Relaxed structures: P6422 TaSi2(10-10) on Fm-3m HgF2(110)

2 cells of TaSi2(10-10) on 3 of HgF2(110), with [0001] along [1-1-2]; the film is strained by +3.5% and +0.6% in the plane and −0.7% along its normal. The learned potential PET-MAD placed the film on the substrate, for up to three pairs of terminations. DFT then relaxed up to 6 Å on each side of the interface, with the rest of the substrate held and the rest of the film rigid, and the same atoms of each slab alone.

The interface (72 F, 36 Hg, 36 Si and 18 Ta atoms), relaxed in r2SCAN+rVV10:
162
Lattice="3.9174 5.54 0 -7.8347 5.54 0 0 0 48" pbc="T T F"
F 0.389 1.44 6.55
F -3.529 6.98 6.55
F 0.389 6.98 6.55
F -4.311 4.096 6.558
F -0.393 4.096 6.558
F -4.31 9.636 6.558
Hg -1.959 2.766 6.67
Hg -5.877 8.306 6.67
Hg -1.959 8.306 6.67
Hg -3.922 5.534 8.605
Hg -0.005 5.534 8.605
Hg 3.913 5.534 8.605
F -1.769 1.333 8.677
F -2.151 4.19 8.683
F 1.766 4.19 8.683
F -5.686 6.873 8.677
F -1.769 6.873 8.677
F -2.151 9.73 8.683
F 0.07 1.396 10.634
Hg -1.957 2.77 10.638
Hg 1.96 2.77 10.638
F -3.988 4.145 10.636
F -0.071 4.145 10.636
F -3.847 6.936 10.634
F 0.07 6.936 10.634
Hg -1.957 8.31 10.638
F -3.988 9.685 10.636
Hg 0 0 12.588
F -1.959 1.385 12.588
F -5.876 4.155 12.588
F -1.959 4.155 12.588
F 1.959 4.155 12.588
Hg -3.917 5.54 12.588
Hg 0 5.54 12.588
F -5.876 6.925 12.588
F -1.959 6.925 12.588
F 0 1.385 14.546
Hg -1.959 2.77 14.546
Hg 1.959 2.77 14.546
F -3.917 4.155 14.546
F 0 4.155 14.546
F -3.917 6.925 14.546
F 0 6.925 14.546
Hg -1.959 8.31 14.546
F -3.917 9.695 14.546
Hg 0 0 16.505
F -1.959 1.385 16.505
F -5.876 4.155 16.505
F -1.959 4.155 16.505
F 1.959 4.155 16.505
Hg -3.917 5.54 16.505
Hg 0 5.54 16.505
F -5.876 6.925 16.505
F -1.959 6.925 16.505
F 0 1.385 18.464
Hg -1.959 2.77 18.464
Hg 1.959 2.77 18.464
F -3.917 4.155 18.464
F 0 4.155 18.464
F -3.917 6.925 18.464
F 0 6.925 18.464
Hg -1.959 8.31 18.464
F -3.917 9.695 18.464
Hg 0 0 20.422
F -1.959 1.385 20.422
F -5.876 4.155 20.422
F -1.959 4.155 20.422
F 1.959 4.155 20.422
Hg -3.917 5.54 20.422
Hg 0 5.54 20.422
F -5.876 6.925 20.422
F -1.959 6.925 20.422
F 0 1.385 22.381
Hg -1.959 2.77 22.381
Hg 1.959 2.77 22.381
F -3.917 4.155 22.381
F 0 4.155 22.381
F -3.917 6.925 22.381
F 0 6.925 22.381
Hg -1.959 8.31 22.381
F -3.917 9.695 22.381
F -5.862 4.211 24.243
F -1.93 4.203 24.267
F 1.998 4.211 24.326
Hg -3.907 5.611 24.314
Hg 0 5.552 24.307
Hg 3.9 5.546 24.375
F -5.949 6.926 24.439
F 1.895 6.919 24.434
F -1.919 6.939 24.487
Hg -2.057 2.896 26.244
Hg 1.63 2.863 26.174
Hg -1.694 8.476 26.186
F -3.798 4.377 26.287
F -4.004 7.537 26.356
F -0.17 1.544 26.506
F -0.351 4.402 26.455
F -3.023 10.22 26.633
F 0.039 7.063 26.721
F 2.17 4.834 27.058
Hg -0.057 0.08 28.442
Hg 0.27 5.503 28.424
Hg -3.647 8.104 28.465
F 1.401 2.679 28.777
F -1.27 2.767 28.809
F -5.133 5.346 28.848
F -2.507 5.482 28.821
F -0.225 8.263 29.277
Ta 0.063 2.721 30.236
Ta -3.819 5.491 30.242
Si -0.23 0.24 30.884
Si -4.138 2.972 30.9
Si 0.411 5.223 30.852
Si -3.505 7.96 30.932
Si -1.873 4.115 31.514
Si -5.806 6.868 31.52
Ta -2.162 1.559 32.247
Ta 2.344 3.893 32.234
Ta -6.081 4.307 32.251
Ta -1.563 6.661 32.28
Si 0.091 2.724 33.038
Si -3.833 5.487 33.042
Si -0.265 0.215 33.627
Si -4.187 2.994 33.647
Si 0.438 5.226 33.623
Si -3.473 7.986 33.637
Ta -1.871 4.104 34.291
Ta -5.791 6.875 34.294
Si -2.155 1.527 34.916
Si 2.332 3.912 34.911
Si -6.075 4.296 34.913
Si -1.584 6.68 34.925
Si 0.088 2.721 35.602
Si -3.831 5.49 35.606
Ta -0.237 0.185 36.338
Ta -4.154 2.954 36.338
Ta 0.412 5.256 36.335
Ta -3.505 8.026 36.335
Si -1.871 4.106 37.09
Si -5.788 6.876 37.09
Si -2.226 1.613 37.696
Si 2.401 3.826 37.696
Si -6.143 4.383 37.696
Si -1.516 6.596 37.696
Ta 0.088 2.719 38.344
Ta -3.829 5.489 38.344
Si 0.379 5.331 38.948
Si 3.711 5.65 38.948
Si -3.538 8.101 38.948
Si -0.206 8.42 38.948
Si -1.872 4.105 39.73
Si -5.79 6.875 39.73
Ta -2.143 1.55 40.386
Ta 2.315 3.886 40.386
Ta -6.061 4.32 40.386
Ta -1.602 6.656 40.386
Si 0.082 2.72 41.071
Si -3.835 5.49 41.071
Si -0.006 0.253 41.458
Si -3.923 3.023 41.458
Si 0.179 5.188 41.459
Si -3.738 7.958 41.459

The strained slab of P6422 TaSi2(10-10) alone (36 Si and 18 Ta atoms), relaxed in r2SCAN+rVV10:
54
Lattice="3.9174 5.54 0 -7.8347 5.54 0 0 0 24" pbc="T T F"
Ta 0.088 2.704 6.498
Ta -3.83 5.474 6.498
Si -0.305 0.258 6.855
Si -4.223 3.028 6.855
Si 0.484 5.151 6.855
Si -3.434 7.92 6.855
Si -1.871 4.089 7.496
Si -5.788 6.859 7.496
Ta -2.205 1.566 8.224
Ta 2.382 3.843 8.224
Ta -6.122 4.336 8.224
Ta -1.536 6.613 8.224
Si 0.088 2.705 9.071
Si -3.829 5.475 9.071
Si -0.283 0.216 9.599
Si -4.201 2.986 9.599
Si 0.459 5.193 9.598
Si -3.458 7.963 9.598
Ta -1.871 4.09 10.306
Ta -5.789 6.86 10.306
Si 2.341 3.902 10.916
Si -1.576 6.672 10.916
Si 1.751 7.049 10.916
Si -2.166 9.819 10.916
Si 0.087 2.706 11.626
Si -3.83 5.476 11.626
Ta -0.237 0.17 12.34
Ta -4.155 2.94 12.34
Ta 0.411 5.242 12.337
Ta -3.506 8.011 12.337
Si -1.871 4.092 13.092
Si -5.789 6.862 13.092
Si -2.227 1.599 13.698
Si 2.401 3.812 13.698
Si -6.144 4.369 13.698
Si -1.517 6.582 13.698
Ta 0.088 2.705 14.346
Ta -3.83 5.475 14.346
Si 0.379 5.317 14.951
Si 3.71 5.636 14.951
Si -3.539 8.087 14.951
Si -0.207 8.405 14.951
Si -1.873 4.091 15.732
Si -5.79 6.861 15.732
Ta -2.144 1.536 16.388
Ta 2.314 3.871 16.388
Ta -6.061 4.306 16.388
Ta -1.603 6.641 16.388
Si 0.082 2.706 17.073
Si -3.836 5.476 17.073
Si -0.007 0.239 17.46
Si -3.924 3.009 17.46
Si 0.179 5.174 17.461
Si -3.739 7.944 17.461

The interface (72 F, 36 Hg, 36 Si and 18 Ta atoms), relaxed in r2SCAN+rVV10:
162
Lattice="3.9174 5.54 0 -7.8347 5.54 0 0 0 48" pbc="T T F"
F 0.389 1.44 6.572
F -4.311 4.096 6.58
F -0.393 4.096 6.58
F -3.529 6.98 6.572
F 0.389 6.98 6.572
F -4.31 9.636 6.58
Hg -1.959 2.766 6.692
Hg -5.877 8.306 6.692
Hg -1.959 8.306 6.692
Hg -3.922 5.534 8.627
Hg -0.005 5.534 8.627
Hg 3.913 5.534 8.627
F -1.769 1.333 8.7
F -2.151 4.19 8.706
F 1.766 4.19 8.706
F -5.686 6.873 8.7
F -1.769 6.873 8.7
F -2.151 9.73 8.706
F 0.07 1.396 10.656
Hg -1.957 2.77 10.66
Hg 1.96 2.77 10.66
F -3.988 4.145 10.659
F -0.071 4.145 10.659
F -3.847 6.936 10.656
F 0.07 6.936 10.656
Hg -1.957 8.31 10.66
F -3.988 9.685 10.659
Hg 0 0 12.61
F -1.959 1.385 12.61
F -5.876 4.155 12.61
F -1.959 4.155 12.61
F 1.959 4.155 12.61
Hg -3.917 5.54 12.61
Hg 0 5.54 12.61
F -5.876 6.925 12.61
F -1.959 6.925 12.61
F 0 1.385 14.569
Hg -1.959 2.77 14.569
Hg 1.959 2.77 14.569
F -3.917 4.155 14.569
F 0 4.155 14.569
F -3.917 6.925 14.569
F 0 6.925 14.569
Hg -1.959 8.31 14.569
F -3.917 9.695 14.569
Hg 0 0 16.527
F -1.959 1.385 16.527
F -5.876 4.155 16.527
F -1.959 4.155 16.527
F 1.959 4.155 16.527
Hg -3.917 5.54 16.527
Hg 0 5.54 16.527
F -5.876 6.925 16.527
F -1.959 6.925 16.527
F 0 1.385 18.486
Hg -1.959 2.77 18.486
Hg 1.959 2.77 18.486
F -3.917 4.155 18.486
F 0 4.155 18.486
F -3.917 6.925 18.486
F 0 6.925 18.486
Hg -1.959 8.31 18.486
F -3.917 9.695 18.486
Hg 0 0 20.445
F -1.959 1.385 20.445
F -5.876 4.155 20.445
F -1.959 4.155 20.445
F 1.959 4.155 20.445
Hg -3.917 5.54 20.445
Hg 0 5.54 20.445
F -5.876 6.925 20.445
F -1.959 6.925 20.445
F 0 1.385 22.403
Hg -1.959 2.77 22.403
Hg 1.959 2.77 22.403
F -3.917 4.155 22.403
F 0 4.155 22.403
F -3.917 6.925 22.403
F 0 6.925 22.403
Hg -1.959 8.31 22.403
F -3.917 9.695 22.403
Hg -0.014 5.544 24.331
F -2.043 6.93 24.343
F 1.975 6.873 24.287
F 1.96 4.147 24.44
F -5.839 4.22 24.375
F -1.915 4.182 24.417
Hg -3.885 5.532 24.362
F -5.878 6.874 24.42
Hg -3.918 11.077 24.393
Hg -2.126 2.719 26.212
Hg -5.626 8.292 26.18
Hg -1.816 8.365 26.246
F -0.047 6.778 26.29
F -3.868 4.096 26.428
F -3.825 9.689 26.478
F -0.568 1.232 26.592
F 0.064 3.923 26.556
F -3.462 6.906 26.704
F -5.92 6.503 27.476
Hg -0.055 0.366 28.62
Hg 0.097 4.563 28.62
F -1.38 6.756 28.675
F 1.402 7.14 28.677
F -5.383 8.903 28.683
F -1.895 9.553 28.71
Hg -4.068 6.583 28.862
F -2.624 4.19 29.059
Si 2.127 3.484 30.326
Si -1.652 6.539 30.289
Si 1.686 6.955 30.295
Si -1.993 9.577 30.346
Si -2.113 3.917 30.641
Si -5.897 6.585 30.947
Ta 0.232 4.98 31.424
Ta 3.6 5.412 31.429
Ta -3.613 7.724 31.534
Ta -0.289 8.2 31.707
Si -0.064 2.436 32.185
Si -3.894 5.202 32.288
Si 1.655 6.779 32.933
Si 2.211 3.653 32.952
Si -1.713 6.371 32.964
Si -2.227 9.547 32.972
Ta -1.974 3.821 33.631
Ta -5.911 6.588 33.619
Si 0.339 4.931 34.231
Si 3.53 5.473 34.22
Si -3.578 7.701 34.231
Si -0.384 8.231 34.274
Si -0.028 2.43 34.86
Si -3.945 5.208 34.887
Ta 2.257 3.582 35.631
Ta -1.66 6.352 35.631
Ta 1.609 6.82 35.633
Ta -2.308 9.59 35.633
Si -1.983 3.818 36.382
Si -5.9 6.588 36.382
Si 0.25 5.004 37.016
Si 3.615 5.397 37.016
Si -3.667 7.774 37.016
Si -0.303 8.167 37.016
Ta -0.027 2.431 37.65
Ta -3.945 5.201 37.65
Si 2.299 3.562 38.329
Si -1.618 6.332 38.329
Si 1.567 6.836 38.327
Si -2.35 9.606 38.327
Si -1.982 3.814 38.876
Si -5.9 6.584 38.876
Ta 0.292 4.965 39.71
Ta 3.573 5.438 39.708
Ta -3.626 7.735 39.71
Ta -0.344 8.208 39.708
Si -0.028 2.428 40.474
Si -3.945 5.198 40.474
Si 2.349 3.532 41.071
Si -1.568 6.302 41.071
Si 1.525 6.874 41.068
Si -2.392 9.644 41.068
Ta -1.987 3.819 41.437
Ta -5.905 6.589 41.437

The strained slab of P6422 TaSi2(10-10) alone (36 Si and 18 Ta atoms), relaxed in r2SCAN+rVV10:
54
Lattice="3.9174 5.54 0 -7.8347 5.54 0 0 0 24" pbc="T T F"
Si 2.026 3.473 6.456
Si -1.891 6.244 6.455
Si 1.844 6.942 6.456
Si -2.074 9.712 6.455
Si -1.983 3.823 6.941
Si -5.9 6.592 6.941
Ta 0.269 5.006 7.571
Ta 3.601 5.409 7.571
Ta -3.648 7.776 7.571
Ta -0.317 8.179 7.571
Si -0.024 2.437 8.285
Si -3.941 5.207 8.285
Si 2.211 3.622 8.969
Si -1.706 6.392 8.969
Si 1.658 6.793 8.969
Si -2.259 9.564 8.969
Ta -1.982 3.822 9.662
Ta -5.9 6.592 9.662
Si 0.338 4.94 10.251
Si 3.532 5.474 10.251
Si -3.579 7.71 10.251
Si -0.385 8.244 10.251
Si -0.024 2.437 10.917
Si -3.941 5.207 10.917
Ta 2.26 3.588 11.659
Ta -1.658 6.358 11.659
Ta 1.612 6.826 11.661
Ta -2.306 9.596 11.661
Si -1.98 3.823 12.41
Si -5.898 6.593 12.41
Si 0.253 5.01 13.044
Si 3.617 5.403 13.044
Si -3.665 7.78 13.044
Si -0.3 8.173 13.044
Ta -0.025 2.436 13.678
Ta -3.942 5.206 13.678
Si 2.302 3.567 14.357
Si -1.616 6.337 14.357
Si 1.57 6.841 14.355
Si -2.348 9.611 14.355
Si -1.98 3.82 14.904
Si -5.897 6.59 14.904
Ta 0.294 4.97 15.738
Ta 3.576 5.444 15.736
Ta -3.623 7.74 15.738
Ta -0.342 8.213 15.736
Si -0.026 2.434 16.502
Si -3.943 5.204 16.502
Si 2.352 3.538 17.099
Si -1.566 6.308 17.099
Si 1.528 6.88 17.096
Si -2.39 9.65 17.096
Ta -1.985 3.824 17.465
Ta -5.902 6.594 17.465
